Relaxed structures from a DFT study of the asymmetric 45.0° tilt grain boundary about [110], (-2 2 7)/(-5 5 3) in bcc Mo

They can include metastable forms and reference structures, such as a clean host or a free molecule. Learned potentials proposed many of the starting structures, and made any amorphous part.

A form of the boundary (Mo474), relaxed in r2SCAN:
474
Lattice="8.9117 0 0.0017 2.2279 16.9668 -0.0005 -2.2321 -5.6947 49.5748" pbc="T T T"
Mo 0 0 0
Mo 4.456 0 0
Mo 4.456 12.219 0.221
Mo 8.911 12.219 0.221
Mo 2.228 7.436 0.405
Mo 6.684 7.436 0.405
Mo 4.456 2.67 0.611
Mo 8.912 2.67 0.611
Mo 4.456 14.892 0.841
Mo 8.912 14.892 0.841
Mo 2.228 10.13 1.041
Mo 6.684 10.13 1.041
Mo 4.456 5.35 1.234
Mo 8.912 5.35 1.234
Mo 2.228 0.597 1.46
Mo 6.684 0.597 1.46
Mo 2.228 12.817 1.675
Mo 6.684 12.817 1.675
Mo 4.456 8.038 1.862
Mo 8.912 8.038 1.862
Mo 2.228 3.273 2.077
Mo 6.684 3.273 2.077
Mo 2.228 15.494 2.302
Mo 6.684 15.494 2.302
Mo 4.456 10.735 2.495
Mo 8.912 10.735 2.495
Mo 2.228 5.946 2.685
Mo 6.684 5.946 2.685
Mo 4.456 1.193 2.918
Mo 8.912 1.193 2.918
Mo 4.456 13.421 3.141
Mo 8.912 13.421 3.141
Mo 2.229 8.638 3.304
Mo 6.684 8.638 3.304
Mo 4.456 3.862 3.519
Mo 8.912 3.862 3.519
Mo 4.457 16.085 3.762
Mo 8.912 16.085 3.762
Mo 2.228 11.337 3.945
Mo 6.684 11.337 3.945
Mo 4.457 6.546 4.129
Mo 8.913 6.546 4.128
Mo 2.228 1.788 4.381
Mo 6.684 1.788 4.381
Mo 2.228 14.016 4.6
Mo 6.684 14.016 4.6
Mo 4.456 9.239 4.761
Mo 8.912 9.239 4.761
Mo 2.228 4.476 4.999
Mo 6.684 4.476 4.999
Mo 0.001 -0.292 5.223
Mo 4.456 -0.292 5.223
Mo 4.457 11.938 5.41
Mo 8.912 11.938 5.41
Mo 2.229 7.143 5.571
Mo 6.684 7.143 5.571
Mo 4.456 2.379 5.829
Mo 8.912 2.379 5.829
Mo 4.456 14.623 6.098
Mo 8.912 14.623 6.098
Mo 2.228 9.834 6.186
Mo 6.684 9.834 6.186
Mo 4.456 5.058 6.422
Mo 8.912 5.058 6.422
Mo 2.228 0.297 6.67
Mo 6.684 0.297 6.67
Mo 2.228 12.535 6.869
Mo 6.684 12.535 6.869
Mo 4.456 7.732 7.009
Mo 8.912 7.732 7.009
Mo 2.228 2.988 7.282
Mo 6.684 2.988 7.282
Mo 4.456 10.444 7.645
Mo 8.912 10.444 7.645
Mo 2.228 15.198 7.565
Mo 6.684 15.198 7.565
Mo 2.228 5.677 7.92
Mo 6.684 5.677 7.92
Mo 0 0.858 8.109
Mo 4.456 0.858 8.109
Mo 2.229 8.308 8.431
Mo 6.684 8.308 8.431
Mo 4.456 13.133 8.353
Mo 8.912 13.133 8.353
Mo 4.456 3.634 8.705
Mo 8.912 3.634 8.705
Mo 2.228 11.057 9.029
Mo 6.684 11.057 9.029
Mo 4.456 15.779 9.113
Mo 8.912 15.779 9.113
Mo 4.456 6.329 9.271
Mo 8.912 6.329 9.271
Mo 2.228 1.469 9.483
Mo 6.684 1.469 9.483
Mo 2.228 13.709 9.844
Mo 6.684 13.709 9.844
Mo 4.456 8.909 9.855
Mo 8.912 8.909 9.855
Mo 2.228 4.207 10.282
Mo 6.684 4.207 10.282
Mo 0 -0.62 10.629
Mo 4.456 -0.62 10.629
Mo 4.456 11.571 10.588
Mo 8.912 11.571 10.588
Mo 0 2.03 10.761
Mo 4.456 2.03 10.761
Mo 2.228 9.504 11.073
Mo 6.684 9.504 11.073
Mo 4.456 5.142 11.445
Mo 8.912 5.142 11.445
Mo 4.456 14.156 11.369
Mo 8.912 14.156 11.369
Mo 2.228 6.81 11.786
Mo 6.684 6.81 11.786
Mo 2.228 12.056 11.921
Mo 6.684 12.056 11.921
Mo 2.229 1.565 12.202
Mo 6.684 1.565 12.202
Mo 4.456 8.148 12.515
Mo 8.912 8.148 12.515
Mo 2.229 14.694 12.802
Mo 6.685 14.694 12.802
Mo 4.457 3.084 12.984
Mo 8.913 3.084 12.984
Mo 2.229 -0.796 13.418
Mo 6.685 -0.796 13.418
Mo 2.229 4.479 13.406
Mo 6.685 4.479 13.406
Mo 2.229 9.633 13.45
Mo 6.685 9.633 13.45
Mo 4.457 11.162 13.69
Mo 8.913 11.161 13.69
Mo 0.001 0.636 14.031
Mo 4.457 0.636 14.031
Mo 4.457 5.947 14.013
Mo 8.913 5.947 14.013
Mo 2.23 12.515 14.477
Mo 6.685 12.515 14.477
Mo 2.229 7.308 14.624
Mo 6.685 7.308 14.624
Mo 2.23 2.12 14.816
Mo 6.686 2.12 14.816
Mo 4.457 13.947 14.929
Mo 8.913 13.947 14.929
Mo 4.457 8.777 15.278
Mo 8.913 8.777 15.278
Mo 4.457 3.576 15.471
Mo 8.913 3.576 15.471
Mo 0.002 -1.561 15.56
Mo 4.457 -1.561 15.56
Mo 2.229 10.222 15.894
Mo 6.685 10.222 15.894
Mo 2.229 5.035 16.059
Mo 6.685 5.035 16.059
Mo 2.229 -0.158 16.153
Mo 6.685 -0.158 16.153
Mo 4.457 11.667 16.464
Mo 8.913 11.667 16.464
Mo 4.457 6.471 16.669
Mo 8.913 6.471 16.669
Mo 0.002 1.278 16.839
Mo 4.458 1.278 16.839
Mo 2.23 13.108 17.046
Mo 6.685 13.108 17.046
Mo 2.229 7.907 17.317
Mo 6.685 7.907 17.317
Mo 2.229 2.71 17.471
Mo 6.685 2.71 17.471
Mo 4.457 14.543 17.652
Mo 8.913 14.543 17.652
Mo 4.457 9.363 17.91
Mo 8.913 9.363 17.91
Mo 4.458 4.166 18.116
Mo 8.913 4.166 18.116
Mo 0.002 -0.997 18.25
Mo 4.458 -0.997 18.25
Mo 2.229 10.807 18.535
Mo 6.685 10.807 18.535
Mo 2.23 5.608 18.728
Mo 6.685 5.608 18.728
Mo 2.23 0.431 18.901
Mo 6.685 0.431 18.901
Mo 4.458 12.25 19.114
Mo 8.913 12.25 19.114
Mo 4.457 7.056 19.356
Mo 8.913 7.056 19.356
Mo 0.002 1.869 19.528
Mo 4.458 1.869 19.528
Mo 2.229 13.691 19.731
Mo 6.685 13.691 19.731
Mo 2.23 8.496 19.964
Mo 6.686 8.496 19.964
Mo 2.23 3.308 20.164
Mo 6.686 3.308 20.164
Mo 2.23 -1.847 20.339
Mo 6.686 -1.847 20.339
Mo 4.458 9.944 20.582
Mo 8.913 9.944 20.582
Mo 0.002 4.75 20.777
Mo 4.458 4.75 20.779
Mo 0.002 -0.415 20.973
Mo 4.458 -0.415 20.973
Mo 2.23 11.383 21.179
Mo 6.686 11.383 21.179
Mo 2.23 6.195 21.4
Mo 6.686 6.195 21.4
Mo 2.23 1.02 21.585
Mo 6.686 1.02 21.585
Mo 4.458 12.825 21.802
Mo 8.914 12.825 21.802
Mo 4.458 7.638 22.013
Mo 8.914 7.638 22.013
Mo 0.002 2.458 22.219
Mo 4.458 2.458 22.219
Mo 2.23 14.256 22.41
Mo 6.686 14.256 22.41
Mo 2.23 9.083 22.634
Mo 6.686 9.083 22.634
Mo 2.23 3.897 22.831
Mo 6.686 3.897 22.831
Mo 2.23 -1.272 23.039
Mo 6.686 -1.272 23.039
Mo 4.458 10.523 23.24
Mo 8.914 10.523 23.24
Mo 0.002 5.342 23.452
Mo 4.458 5.342 23.453
Mo 0.002 0.164 23.646
Mo 4.458 0.164 23.646
Mo 2.23 11.965 23.868
Mo 6.686 11.965 23.868
Mo 2.231 6.782 24.066
Mo 6.686 6.782 24.066
Mo 2.231 1.604 24.276
Mo 6.686 1.604 24.276
Mo 4.458 13.399 24.472
Mo 8.914 13.399 24.472
Mo 4.458 8.227 24.69
Mo 8.914 8.227 24.69
Mo 0.003 3.042 24.885
Mo 4.459 3.042 24.885
Mo 0.003 -2.13 25.103
Mo 4.459 -2.13 25.103
Mo 2.231 9.666 25.299
Mo 6.686 9.666 25.299
Mo 2.231 4.488 25.509
Mo 6.686 4.488 25.509
Mo 2.231 -0.695 25.707
Mo 6.687 -0.695 25.707
Mo 4.459 11.105 25.929
Mo 8.915 11.105 25.929
Mo 0.003 5.927 26.121
Mo 4.459 5.927 26.121
Mo 0.003 0.747 26.335
Mo 4.459 0.747 26.335
Mo 2.231 12.541 26.536
Mo 6.687 12.541 26.536
Mo 2.231 7.372 26.744
Mo 6.687 7.372 26.744
Mo 2.231 2.186 26.941
Mo 6.687 2.186 26.941
Mo 2.231 -2.987 27.165
Mo 6.687 -2.987 27.165
Mo 4.459 8.812 27.356
Mo 8.915 8.812 27.356
Mo 0.003 3.631 27.562
Mo 4.459 3.631 27.562
Mo 0.003 -1.556 27.772
Mo 4.459 -1.556 27.772
Mo 2.231 10.249 27.99
Mo 6.687 10.249 27.99
Mo 2.231 5.074 28.174
Mo 6.687 5.074 28.174
Mo 2.231 -0.114 28.396
Mo 6.687 -0.114 28.396
Mo 4.459 11.684 28.602
Mo 8.915 11.684 28.602
Mo 0.003 6.52 28.796
Mo 4.459 6.52 28.796
Mo 0.004 1.325 28.993
Mo 4.459 1.325 28.993
Mo 2.231 13.116 29.236
Mo 6.687 13.116 29.236
Mo 2.231 7.961 29.411
Mo 6.687 7.961 29.411
Mo 2.231 2.773 29.611
Mo 6.687 2.773 29.611
Mo 2.232 -2.422 29.844
Mo 6.688 -2.422 29.844
Mo 4.459 9.4 30.047
Mo 8.915 9.4 30.047
Mo 0.004 4.214 30.219
Mo 4.46 4.214 30.219
Mo 0.004 -0.981 30.461
Mo 4.459 -0.981 30.461
Mo 2.232 10.839 30.674
Mo 6.687 10.839 30.674
Mo 2.232 5.661 30.847
Mo 6.687 5.661 30.847
Mo 2.232 0.462 31.04
Mo 6.688 0.462 31.04
Mo 4.459 12.266 31.325
Mo 8.915 12.266 31.325
Mo 0.004 7.104 31.458
Mo 4.46 7.104 31.458
Mo 0.004 1.907 31.665
Mo 4.46 1.907 31.665
Mo 0.004 -3.274 31.923
Mo 4.46 -3.274 31.923
Mo 2.232 8.56 32.104
Mo 6.688 8.56 32.104
Mo 2.232 3.362 32.258
Mo 6.688 3.362 32.258
Mo 2.232 -1.839 32.529
Mo 6.687 -1.839 32.529
Mo 4.459 9.991 32.736
Mo 8.915 9.991 32.736
Mo 0.004 4.798 32.905
Mo 4.46 4.798 32.905
Mo 0.004 -0.398 33.11
Mo 4.46 -0.398 33.11
Mo 2.232 11.427 33.422
Mo 6.688 11.427 33.422
Mo 2.232 6.235 33.516
Mo 6.688 6.235 33.516
Mo 2.232 1.047 33.681
Mo 6.688 1.047 33.681
Mo 4.46 12.831 34.015
Mo 8.915 12.831 34.015
Mo 0.004 7.693 34.104
Mo 4.46 7.693 34.104
Mo 0.004 2.492 34.297
Mo 4.46 2.492 34.297
Mo 0.004 -2.677 34.646
Mo 4.46 -2.677 34.646
Mo 2.232 9.149 34.759
Mo 6.687 9.149 34.759
Mo 2.232 3.961 34.95
Mo 6.688 3.961 34.95
Mo 2.232 -1.246 35.098
Mo 6.687 -1.246 35.098
Mo 4.46 10.634 35.544
Mo 8.916 10.634 35.544
Mo 0.004 5.323 35.562
Mo 4.46 5.323 35.562
Mo 0.004 0.108 35.885
Mo 4.46 0.108 35.885
Mo 2.232 1.637 36.125
Mo 6.688 1.637 36.125
Mo 2.232 6.791 36.169
Mo 6.688 6.791 36.169
Mo 2.232 12.065 36.157
Mo 6.688 12.065 36.157
Mo 0.004 8.186 36.591
Mo 4.46 8.186 36.591
Mo 2.232 -3.425 36.773
Mo 6.688 -3.425 36.773
Mo 0.005 3.122 37.06
Mo 4.461 3.122 37.06
Mo 2.233 9.704 37.373
Mo 6.688 9.704 37.373
Mo 2.233 -0.787 37.654
Mo 6.689 -0.787 37.654
Mo 2.233 4.459 37.789
Mo 6.689 4.459 37.789
Mo 0.005 6.127 38.13
Mo 4.461 6.127 38.13
Mo 0.005 -2.887 38.206
Mo 4.461 -2.887 38.206
Mo 2.233 1.765 38.502
Mo 6.689 1.765 38.502
Mo 4.461 9.24 38.814
Mo 8.917 9.24 38.814
Mo 4.461 11.889 38.946
Mo 8.917 11.889 38.946
Mo 0.005 -0.302 38.987
Mo 4.461 -0.302 38.987
Mo 2.233 7.062 39.293
Mo 6.689 7.062 39.293
Mo 2.233 -2.44 39.731
Mo 6.689 -2.44 39.731
Mo 0.005 2.36 39.72
Mo 4.461 2.36 39.72
Mo 2.233 9.8 40.092
Mo 6.689 9.8 40.092
Mo 0.005 4.94 40.304
Mo 4.461 4.94 40.304
Mo 0.005 -4.51 40.462
Mo 4.461 -4.51 40.462
Mo 2.233 0.212 40.546
Mo 6.689 0.212 40.546
Mo 0.005 7.635 40.87
Mo 4.461 7.635 40.87
Mo 2.233 2.961 41.144
Mo 6.688 2.961 41.144
Mo 0.005 -1.864 41.222
Mo 4.461 -1.864 41.222
Mo 4.461 10.411 41.465
Mo 8.917 10.411 41.465
Mo 2.233 5.592 41.654
Mo 6.689 5.592 41.654
Mo 0.005 0.826 41.93
Mo 4.461 0.826 41.93
Mo 2.233 -3.928 42.01
Mo 6.689 -3.928 42.01
Mo 2.233 8.281 42.293
Mo 6.689 8.281 42.293
Mo 0.005 3.537 42.566
Mo 4.461 3.537 42.566
Mo 2.233 -1.266 42.705
Mo 6.689 -1.266 42.705
Mo 2.233 10.973 42.905
Mo 6.689 10.973 42.905
Mo 0.005 6.211 43.153
Mo 4.461 6.211 43.153
Mo 2.233 1.436 43.389
Mo 6.689 1.436 43.389
Mo 0.005 -3.354 43.477
Mo 4.461 -3.354 43.477
Mo 0.005 8.89 43.746
Mo 4.461 8.89 43.746
Mo 2.233 4.126 44.004
Mo 6.688 4.126 44.004
Mo 0.005 -0.669 44.164
Mo 4.461 -0.669 44.164
Mo 4.461 11.561 44.352
Mo 8.916 11.561 44.352
Mo 2.233 6.793 44.576
Mo 6.689 6.793 44.576
Mo 0.005 2.03 44.814
Mo 4.461 2.03 44.814
Mo 2.233 -2.746 44.974
Mo 6.689 -2.746 44.974
Mo 2.233 9.482 45.194
Mo 6.689 9.482 45.194
Mo 0.004 4.723 45.446
Mo 4.46 4.723 45.446
Mo 2.233 -0.068 45.63
Mo 6.689 -0.068 45.63
Mo 0.005 -4.816 45.812
Mo 4.461 -4.815 45.812
Mo 0.005 7.407 46.056
Mo 4.461 7.407 46.056
Mo 2.233 2.631 46.271
Mo 6.688 2.631 46.271
Mo 0.005 -2.152 46.434
Mo 4.461 -2.152 46.434
Mo 0.005 10.076 46.657
Mo 4.461 10.076 46.657
Mo 2.233 5.323 46.89
Mo 6.689 5.323 46.89
Mo 0.005 0.535 47.08
Mo 4.461 0.535 47.08
Mo 2.233 -4.225 47.273
Mo 6.689 -4.225 47.273
Mo 2.233 7.996 47.498
Mo 6.689 7.996 47.498
Mo 0.005 3.231 47.713
Mo 4.461 3.231 47.713
Mo 2.233 -1.547 47.9
Mo 6.689 -1.547 47.9
Mo 2.233 10.672 48.115
Mo 6.689 10.672 48.115
Mo 0.005 5.92 48.341
Mo 4.461 5.92 48.341
Mo 2.233 1.14 48.534
Mo 6.689 1.14 48.534
Mo 0.005 -3.623 48.734
Mo 4.461 -3.623 48.734
Mo 0.005 8.599 48.964
Mo 4.461 8.599 48.964
Mo 2.233 3.834 49.17
Mo 6.689 3.834 49.17
Mo 0.006 -0.95 49.354
Mo 4.461 -0.95 49.354
